Relaxed structures from a DFT study of randomly placed Pt atoms on Al sites in Pt2Al3 (P-3m1); 6.0 per 100 lattice sites, or 10% of the Al sites

They can include metastable forms, forms that only their symmetry keeps from distorting, and reference structures, such as a clean host or a free molecule. Many lattices were held, and may come from another functional. Learned potentials proposed many of the starting structures, and made any amorphous part.

A periodic cell (108 Al and 92 Pt atoms), relaxed in PBEsol with the lattice free:
200
Lattice="4.2185 -7.2558 10.4281 -12.5859 -7.2228 -0.0048 6.3665 -10.9684 -10.5039" pbc="T T T"
Pt -1.979 -15.772 -9.621
Pt 4.204 -12.18 -9.537
Al -4.086 -16.979 -8.666
Al 4.253 -9.777 -8.655
Al -1.995 -13.349 -8.601
Al 2.086 -13.21 -8.553
Al -6.251 -15.56 -7.218
Al -4.038 -19.36 -7.145
Al -1.936 -15.806 -7.144
Al 4.266 -12.269 -7.087
Al 0.012 -12.093 -7.071
Al 2.271 -15.67 -7.045
Pt 0.136 -16.99 -6.25
Pt -4.077 -16.941 -6.185
Pt 6.5 -13.316 -6.152
Pt 4.256 -9.689 -6.195
Pt -2.065 -13.339 -6.126
Pt 2.028 -13.267 -6.058
Pt 0.04 -9.68 -6.106
Pt -6.235 -13.263 -5.926
Pt 4.255 -14.687 -5.533
Al -6.187 -18.154 -5.431
Al -2.036 -18.175 -5.335
Al -4.136 -14.527 -5.284
Al 2.15 -10.892 -5.281
Al 0.008 -14.562 -5.244
Al -6.251 -10.875 -5.178
Al -2.051 -10.923 -5.221
Al 0.066 -7.312 -5.247
Al 4.241 -7.308 -5.248
Pt -0.001 -19.331 -4.558
Al 2.281 -18.281 -4.621
Pt -6.231 -15.8 -4.617
Pt 4.281 -12.067 -4.599
Pt -4.11 -19.364 -4.403
Pt -2.086 -15.777 -4.419
Pt 2.02 -15.739 -4.405
Pt 6.527 -15.654 -4.41
Pt -8.369 -12.089 -4.367
Pt -2.063 -8.5 -4.354
Pt 2.198 -8.537 -4.407
Pt -4.12 -12.104 -4.344
Pt 0.017 -12.118 -4.34
Al -1.991 -20.596 -3.496
Al -0.006 -16.956 -3.458
Pt 4.295 -17.047 -3.424
Al -4.269 -16.95 -3.381
Al -2.067 -13.374 -3.391
Al 2.334 -13.322 -3.386
Al 6.221 -13.28 -3.402
Al -8.371 -9.652 -3.393
Al -4.186 -9.651 -3.407
Al 0.086 -9.698 -3.405
Al -2.17 -6.06 -3.377
Al 2.171 -6.136 -3.401
Al -6.229 -13.467 -3.345
Al 4.431 -9.841 -3.303
Al -1.969 -23.017 -1.967
Al 0.259 -19.488 -2.01
Al 4.153 -19.258 -2.049
Al 6.279 -15.88 -1.96
Al -3.969 -19.488 -1.913
Al -2.013 -15.861 -1.914
Al 2.21 -15.894 -1.938
Pt -6.194 -15.757 -1.94
Pt 4.308 -12.239 -1.918
Al -8.412 -12.043 -1.865
Al 2.208 -8.495 -1.916
Al -6.353 -8.44 -1.878
Al -0.065 -12.065 -1.847
Al -4.059 -11.981 -1.844
Al -2.033 -8.56 -1.827
Al 0.23 -4.719 -1.784
Pt -1.856 -20.638 -1.01
Pt 0.061 -17.058 -0.954
Pt 8.479 -16.928 -0.968
Pt -1.861 -6.125 -0.983
Pt -3.963 -17.107 -0.898
Pt -2.089 -13.555 -0.89
Pt 2.003 -13.464 -0.921
Pt 6.586 -13.518 -0.935
Pt -6.215 -13.14 -0.91
Pt -8.472 -9.657 -0.912
Pt -4.314 -9.552 -0.933
Pt 0.218 -9.604 -0.931
Pt 2.245 -6.176 -0.949
Pt -6.471 -6.056 -0.924
Pt 4.164 -9.707 -0.758
Pt 2.275 -20.597 -0.742
Pt 4.254 -16.902 -0.727
Al 6.302 -10.963 -0.681
Al -2.282 -3.649 -0.59
Pt -0.162 -2.341 -0.644
Pt -2.06 -10.946 -0.495
Al -4.249 -14.641 -0.279
Al -8.204 -14.542 -0.257
Al 4.28 -14.413 -0.237
Al 2.173 -11.022 -0.229
Al 10.553 -18.193 -0.058
Al 2.184 -18.146 0.035
Al 6.398 -18.115 0.006
Al 0.028 -14.627 -0.022
Al -6.3 -10.855 -0.015
Al -8.429 -7.224 -0.029
Al 0.113 -21.828 0.1
Pt -4.15 -7.06 0.121
Al -3.973 -21.656 0.242
Al -2.072 -18.351 0.224
Pt 1.955 -3.778 0.274
Pt 0.076 -7.185 0.414
Pt -1.984 -23.119 0.738
Pt 0.175 -19.367 0.782
Pt -4.482 -19.194 0.847
Pt -2.037 -15.839 0.835
Pt 6.419 -15.724 0.826
Pt 0.086 -12.133 0.833
Pt -6.35 -8.493 0.84
Pt -10.47 -8.359 0.842
Pt 4.287 -19.36 0.855
Pt -6.223 -15.808 0.863
Pt 2.172 -15.724 0.86
Pt -8.29 -12.194 0.858
Pt -4.163 -12.173 0.852
Pt 4.279 -12.097 0.88
Pt -2.116 -8.672 0.861
Pt 2.278 -8.552 0.868
Pt -0.521 -4.634 1.018
Pt -4.109 -4.507 1.002
Al 0.08 -9.66 1.732
Al -6.108 -6.007 1.749
Al 1.889 -5.935 1.728
Pt -2.181 -20.506 1.794
Al 0.091 -16.964 1.801
Al -4.162 -16.896 1.847
Al 4.303 -16.929 1.83
Al -6.222 -13.365 1.799
Al 6.262 -13.351 1.842
Al -2.05 -13.301 1.76
Al 2.184 -13.301 1.798
Al -8.446 -9.742 1.778
Al -4.196 -9.723 1.768
Al -2.278 -6.284 1.77
Al 4.275 -9.719 1.883
Al 0.112 -2.378 1.895
Al -4.045 -19.413 3.295
Al -0.051 -19.434 3.271
Al -2.037 -15.775 3.323
Al 2.162 -15.736 3.343
Al 6.413 -15.742 3.321
Al -8.373 -12.154 3.333
Al -4.184 -12.087 3.329
Al 0.094 -12.086 3.298
Al -2.037 -8.629 3.3
Al 2.16 -8.454 3.326
Al -6.287 -8.442 3.306
Al -6.248 -15.726 3.356
Al 4.257 -12.102 3.374
Al -0.292 -4.839 3.479
Pt 0.109 -9.704 4.245
Pt 2.043 -6.045 4.233
Pt -4.146 -16.974 4.334
Pt 0.07 -16.991 4.307
Pt -6.275 -13.297 4.317
Pt -2.053 -13.34 4.262
Pt 2.187 -13.333 4.314
Pt 6.378 -13.32 4.332
Pt -8.356 -9.68 4.3
Pt -4.2 -9.648 4.278
Pt -2.287 -6.338 4.278
Pt 4.257 -9.677 4.355
Al 0.066 -14.561 5.087
Al -4.142 -14.539 5.149
Al -2.095 -10.946 5.169
Al -10.411 -10.841 5.156
Al -6.191 -10.851 5.335
Al 2.23 -10.862 5.34
Al 6.293 -10.911 5.348
Al 4.19 -7.309 5.334
Al -0.065 -7.123 5.399
Pt 0.064 -12.133 5.872
Pt -1.9 -8.649 5.935
Pt -6.184 -15.68 6.022
Pt -2.034 -15.707 6.038
Pt -4.129 -12.21 6.004
Pt -8.33 -12.087 6.023
Pt 1.984 -8.383 6.011
Pt 4.257 -12.272 6.064
Al -1.949 -13.261 7.046
Al 2.127 -5.96 7.027
Al -6.217 -13.334 7.051
Al 0.019 -9.857 7.124
Pt 4.186 -9.745 7.139
Pt -4.194 -9.648 7.103
Al -6.448 -15.856 8.546
Al -4.2 -11.935 8.519
Al 2.186 -8.366 8.513
Pt 0.066 -12.128 8.597
Pt -6.271 -13.25 9.52
Pt -0.052 -9.398 9.562
Al -1.968 -10.886 10.278

A periodic cell (108 Al and 92 Pt atoms), relaxed in PBEsol with the lattice free:
200
Lattice="-6.2559 10.9193 5.2152 12.5819 7.3141 0.0122 -2.1109 3.6553 -15.7098" pbc="T T T"
Al 4.171 7.273 -15.473
Pt 1.919 6.24 -14.812
Pt 4.182 9.729 -14.821
Pt 8.39 9.745 -14.818
Al -0.149 4.877 -13.913
Al 4.195 12.145 -13.855
Al 8.418 12.137 -13.89
Al -2.104 8.494 -13.837
Al 2.026 8.575 -13.837
Al 6.357 8.555 -13.845
Al 6.292 13.373 -12.351
Al -2.142 6.092 -12.338
Al 2.317 6.085 -12.321
Al 4.195 9.644 -12.287
Al -4.189 9.736 -12.326
Al -0.02 9.744 -12.32
Al 8.371 9.762 -12.32
Al 2.062 13.366 -12.329
Pt -0.067 4.839 -11.409
Pt 2.047 8.557 -11.359
Pt -4.195 12.18 -11.443
Pt 4.19 12.159 -11.373
Pt 8.371 12.175 -11.356
Pt 2.043 15.783 -11.364
Pt 6.331 15.797 -11.384
Pt -2.118 8.518 -11.328
Pt 6.343 8.502 -11.348
Pt -0.004 12.175 -11.348
Pt -2.065 15.803 -11.13
Pt 4.235 19.35 -11.128
Al -0.055 7.303 -10.56
Al 4.191 14.566 -10.579
Al -2.109 3.666 -10.453
Al -6.212 10.915 -10.499
Al -2.11 10.92 -10.513
Al 2.078 10.962 -10.491
Al 6.294 10.954 -10.491
Al 8.386 14.589 -10.477
Al 2.096 18.228 -10.532
Al -0.019 14.613 -10.255
Pt 4.175 7.324 -10.173
Al -4.097 14.633 -10.072
Pt 1.879 6.023 -9.785
Pt 4.226 16.927 -9.811
Pt -2.089 13.233 -9.671
Pt -2.12 6.05 -9.611
Pt -4.192 9.68 -9.616
Pt 0.008 9.719 -9.624
Pt 8.351 9.709 -9.59
Pt 4.198 9.911 -9.579
Pt -6.232 13.338 -9.599
Pt 2.1 13.393 -9.634
Pt 6.3 13.406 -9.637
Pt 0.119 17.077 -9.615
Al -4.187 12.101 -8.65
Al 0.027 4.893 -8.555
Al 2.213 8.345 -8.626
Al -2.045 8.468 -8.642
Al 6.198 8.463 -8.645
Al 0.004 12.116 -8.641
Al 8.367 12.116 -8.646
Al 4.206 12.252 -8.625
Al 2.23 15.889 -8.596
Al 6.178 15.856 -8.591
Al 4.221 19.284 -8.556
Al 4.078 5.287 -8.523
Pt -2.135 15.821 -8.451
Al -4.119 9.684 -7.151
Al -0.034 2.415 -7.121
Al -2.168 6.041 -7.096
Al 6.457 6.063 -7.066
Pt 2.143 6.155 -7.053
Al 8.311 9.679 -7.093
Al 0.005 9.778 -7.149
Al 4.249 9.887 -7.083
Al 2.057 13.34 -7.146
Al -6.243 13.395 -7.133
Al 6.316 13.372 -7.131
Al -2.044 13.496 -7.147
Al -0.249 16.995 -7.099
Pt 4.114 16.985 -7.123
Pt -2.033 8.455 -6.151
Pt 2.117 8.849 -6.177
Pt -4.173 12.139 -6.169
Pt 1.792 15.692 -6.185
Pt 4.491 4.76 -6.144
Pt 6.25 8.477 -6.112
Pt 10.445 8.502 -6.121
Pt 0.031 12.144 -6.148
Pt 8.322 12.111 -6.145
Pt 4.225 12.265 -6.124
Pt 6.439 15.749 -6.113
Pt 4.232 19.588 -6.069
Pt -0.154 4.829 -6.042
Pt -2.007 15.647 -5.775
Al 2.144 3.812 -5.737
Al 0.15 7.271 -5.554
Al 4.017 7.178 -5.524
Al 4.199 14.794 -5.514
Al 2.215 18.12 -5.524
Al 6.284 18.218 -5.547
Al -4.118 7.231 -5.269
Al 10.41 10.956 -5.255
Al 8.357 7.299 -5.226
Al -2 10.924 -5.187
Al -4.22 14.525 -5.229
Al 6.165 10.965 -5.002
Al -0.011 14.441 -4.776
Al 2.143 11.026 -4.742
Pt -0.04 2.363 -4.579
Pt -4.137 9.72 -4.585
Pt 2.296 13.559 -4.504
Pt 4.186 9.442 -4.403
Pt 0.011 9.552 -4.441
Pt 8.342 9.757 -4.394
Pt -2.226 13.245 -4.407
Pt -6.269 13.317 -4.364
Pt 6.365 13.462 -4.416
Pt 4.311 17.085 -4.354
Pt 1.981 5.969 -4.268
Pt -2.061 6.105 -4.284
Pt 6.265 6.082 -4.332
Pt 0.197 16.987 -4.324
Al 4.122 4.948 -3.351
Al 2.079 8.377 -3.402
Al 6.288 8.45 -3.365
Al -2.156 8.584 -3.392
Al 10.565 8.643 -3.35
Al -4.208 11.974 -3.355
Pt 0.147 12.165 -3.368
Al 8.411 12.202 -3.398
Al 2.252 15.846 -3.408
Al 6.416 15.866 -3.382
Al 4.18 19.445 -3.388
Al -0.036 4.65 -3.298
Pt 4.231 12.002 -3.333
Al 2.181 13.208 -1.981
Al -1.857 13.273 -1.951
Pt 0.076 2.464 -1.873
Pt -4.299 9.704 -1.905
Al 4.162 9.845 -1.897
Al 8.302 9.753 -1.882
Al 0.09 9.917 -1.948
Al 6.127 13.284 -1.931
Al 4.207 16.999 -1.869
Al 6.274 6.033 -1.82
Al 2.073 6.109 -1.803
Al -2.219 6.269 -1.773
Pt 6.244 8.496 -0.86
Pt 10.293 8.501 -0.89
Pt 2.13 8.57 -0.895
Pt -1.934 8.74 -0.935
Pt 8.345 12.147 -0.909
Pt -4.082 12.265 -0.896
Pt 2.19 15.733 -0.896
Pt 6.124 15.664 -0.935
Pt 4.186 4.855 -0.847
Pt -0.038 5.018 -0.81
Pt 4.174 12.137 -0.673
Pt 0.123 12.192 -0.723
Al 1.997 3.573 -0.26
Al 10.491 10.923 -0.293
Al -6.186 10.803 -0.164
Al -0.026 7.348 -0.101
Al 4.173 7.278 -0.009
Al 8.362 7.261 -0.02
Pt -4.116 7.436 -0.026
Al 6.295 10.885 0.036
Al 2.074 10.971 0.315
Al -1.926 11.115 0.329
Al 0.058 14.501 0.344
Al 4.323 14.657 0.344
Pt -2.276 13.561 0.833
Pt -0.065 2.501 0.893
Pt -2.061 5.95 0.919
Pt 2.074 6.081 0.867
Pt 0.045 9.587 0.877
Pt 4.181 9.67 0.892
Pt 8.408 9.717 0.879
Pt -4.026 9.986 0.874
Pt 6.371 13.239 0.852
Pt 2.264 13.486 0.862
Pt 4.169 17.163 0.86
Al -2.196 8.404 1.767
Al 8.44 12.133 1.832
Al 2.094 8.447 1.872
Al 4.286 12.124 1.896
Pt 0.015 12.205 1.942
Al -4.282 12.337 1.905
Pt 6.43 15.818 1.852
Al 2.168 15.896 1.88
Al -4.348 9.729 3.343
Al -0.019 9.89 3.333
Al -1.872 13.329 3.307
Al 1.999 13.304 3.343
Al 6.344 13.489 3.314
Al 4.506 17.019 3.34
Pt -3.825 12.053 4.342
Pt 2.112 15.764 4.348
Pt -6.205 10.992 4.887

A periodic cell (108 Al and 92 Pt atoms), relaxed in PBEsol with the lattice free:
200
Lattice="4.2098 -7.2518 10.4453 10.5276 -3.6488 -10.4625 10.5186 10.8979 5.2393" pbc="T T T"
Al 12.543 -2.34 -8.551
Pt 10.49 -1.287 -7.061
Pt 8.197 -2.552 -6.115
Pt 12.813 -2.431 -6.065
Pt 14.888 1.141 -6.056
Al 12.578 0.125 -5.871
Al 16.902 0.009 -5.156
Al 18.903 3.646 -5.157
Pt 10.52 -3.492 -4.964
Pt 8.425 -0.132 -4.835
Pt 12.763 -4.928 -4.413
Pt 6.162 -1.381 -4.357
Pt 14.816 -1.177 -4.357
Pt 10.891 -0.939 -4.34
Pt 12.646 2.421 -4.343
Pt 16.821 2.428 -4.317
Pt 18.904 6.081 -4.348
Al 8.621 -2.37 -3.525
Al 10.553 -5.875 -3.445
Al 16.845 -2.437 -3.396
Al 14.689 1.213 -3.379
Al 18.999 1.228 -3.404
Al 21.048 4.907 -3.364
Pt 12.692 -2.488 -3.27
Al 10.467 1.263 -3.336
Al 16.704 4.868 -3.338
Al 8.391 -4.87 -1.881
Al 12.67 -4.755 -1.892
Al 6.317 -1.312 -1.922
Al 10.721 -1.273 -1.86
Al 14.675 -1.257 -1.869
Al 12.566 2.384 -1.859
Pt 14.783 5.972 -1.873
Al 18.966 6.049 -1.851
Al 18.878 -1.156 -1.797
Al 16.87 2.238 -1.815
Al 8.399 2.454 -1.791
Pt 8.515 -2.459 -1.014
Pt 14.711 -6.058 -0.93
Pt 10.518 -6.011 -0.933
Pt 4.137 -2.454 -0.869
Pt 16.788 -2.543 -0.92
Pt 6.317 1.207 -0.909
Pt 10.528 1.185 -0.852
Pt 14.56 1.217 -0.874
Pt 19.166 1.314 -0.927
Pt 17.036 4.644 -0.88
Pt 21.049 4.912 -0.911
Pt 12.508 4.731 -0.799
Pt 12.664 -2.44 -0.679
Pt 16.916 0.058 -0.386
Al 16.638 7.118 -0.335
Al 12.597 -7.309 -0.151
Al 14.725 3.693 -0.242
Al 6.326 -3.658 -0.073
Al 4.193 -0.002 -0.071
Al 8.401 -0.017 -0.117
Al 14.719 -10.873 -0.025
Al 6.286 3.591 0.039
Al 10.473 3.571 0.046
Al 10.612 -3.615 0.241
Al 14.688 -3.638 0.238
Al 12.631 -0.101 0.308
Al 18.929 3.53 0.331
Al 20.877 0.068 0.412
Pt 6.313 -1.25 0.595
Pt 14.734 -8.466 0.695
Pt 16.81 -4.915 0.652
Pt 12.674 -5.033 0.823
Pt 8.454 -4.78 0.838
Pt 10.367 -1.16 0.835
Pt 14.899 -1.171 0.837
Pt 21.171 2.575 0.835
Pt 10.513 5.945 0.85
Pt 18.861 -1.399 0.864
Pt 2.138 -1.143 0.908
Pt 4.202 2.388 0.869
Pt 8.373 2.378 0.899
Pt 12.603 2.364 0.918
Pt 16.63 2.476 0.885
Pt 14.659 6.013 0.914
Pt 18.808 5.99 0.886
Al 10.561 -6.094 1.829
Al 12.698 -9.618 1.865
Al 18.813 -6.006 1.888
Al 16.851 -2.586 1.894
Al 20.963 -2.455 1.851
Al 4.335 -2.359 1.875
Al 8.288 -2.323 1.897
Al 6.323 1.025 1.888
Al 10.472 1.2 1.89
Al 14.753 1.196 1.876
Pt 18.951 1.243 1.874
Al 8.435 4.81 1.868
Al 12.587 4.794 1.881
Al 16.748 4.842 1.865
Al 14.641 8.435 1.863
Al 14.858 -6.193 1.97
Pt 12.654 -2.417 1.968
Pt 16.793 -4.881 3.318
Al 12.592 -4.675 3.323
Al 10.696 -1.302 3.331
Al 14.602 -1.255 3.326
Pt 6.356 -1.239 3.288
Al 18.902 -0.995 3.302
Al 20.924 2.401 3.304
Al 10.529 6.236 3.329
Al 12.496 9.588 3.339
Al 10.527 -8.435 3.372
Al 8.534 -4.826 3.354
Al 2.091 -1.156 3.392
Al 4.311 2.394 3.35
Al 12.626 2.399 3.409
Al 16.936 2.38 3.36
Al 8.431 2.453 3.402
Al 6.37 6.044 3.386
Al 14.696 6.043 3.403
Pt 10.561 -6.025 4.325
Pt 6.439 -5.915 4.338
Pt 4.13 -2.518 4.33
Pt 21.067 -2.443 4.338
Pt 23.123 1.184 4.283
Pt 14.49 -5.944 4.43
Pt 8.622 -2.452 4.403
Pt 16.778 -2.259 4.353
Pt 10.535 1.199 4.392
Pt 14.722 1.208 4.375
Pt 6.379 1.321 4.408
Pt 16.823 4.828 4.386
Pt 8.458 4.881 4.362
Pt 12.618 4.854 4.373
Pt 12.658 -2.386 4.624
Pt 18.927 1.295 4.584
Pt 10.525 8.52 4.581
Al 18.854 -3.66 4.907
Al 6.38 -3.502 4.96
Al 14.82 -3.629 5.124
Al 4.312 -0.037 5.086
Al 8.414 -0.024 5.079
Al 2.151 -3.632 5.232
Al 21.06 0 5.201
Al 10.533 3.635 5.209
Al 8.431 -7.235 5.265
Al 10.548 -3.643 5.347
Al 12.647 0.03 5.329
Al 16.81 0.049 5.28
Al 14.724 3.633 5.258
Al 18.956 3.688 5.298
Al 12.64 7.288 5.331
Pt 18.942 -1.28 5.875
Pt 10.519 6.071 6.043
Pt 4.325 -4.812 6.1
Pt 8.43 -4.841 6.112
Pt 6.357 -1.205 6.081
Pt 14.774 -1.221 6.144
Pt 8.451 2.435 6.139
Pt 12.634 2.439 6.136
Pt 21.077 2.429 6.094
Pt 14.734 6.052 6.13
Pt 12.625 -4.755 6.183
Pt 10.513 -1.148 6.154
Pt 16.799 2.464 6.151
Al 10.603 -6.151 7.012
Al 6.315 -6.106 7.034
Al 4.261 -2.442 7.042
Al 8.432 -2.415 7.087
Al 16.974 -2.397 7.131
Al 18.926 1.026 7.146
Al 10.514 1.248 7.115
Al 14.745 1.177 7.101
Al 12.568 4.865 7.062
Al 16.874 4.918 7.085
Al 12.602 -2.393 7.161
Al 6.291 -1.221 8.547
Al 10.534 6.209 8.546
Al 8.446 -4.864 8.576
Al 4.224 -4.832 8.566
Al 14.71 -1.285 8.605
Al 10.52 -1.162 8.643
Al 16.693 2.532 8.644
Al 14.656 5.911 8.649
Al 12.699 2.451 8.655
Pt 6.318 -6.087 9.537
Pt 12.414 4.895 9.537
Pt 8.442 -2.445 9.587
Pt 12.584 -2.399 9.637
Pt 14.72 1.031 9.589
Pt 10.507 1.247 9.574
Pt 18.851 1.365 9.563
Pt 14.698 3.623 10.108
Al 6.33 -3.67 10.326
Al 16.858 -0.04 10.336
Al 8.426 -0.03 10.381
Al 12.627 0.053 10.673
Pt 10.504 -1.236 11.336
Pt 16.861 2.422 11.302
Pt 12.432 2.528 11.272
Al 12.739 4.874 12.245
Pt 14.602 1.239 12.365
Al 12.684 2.358 13.77
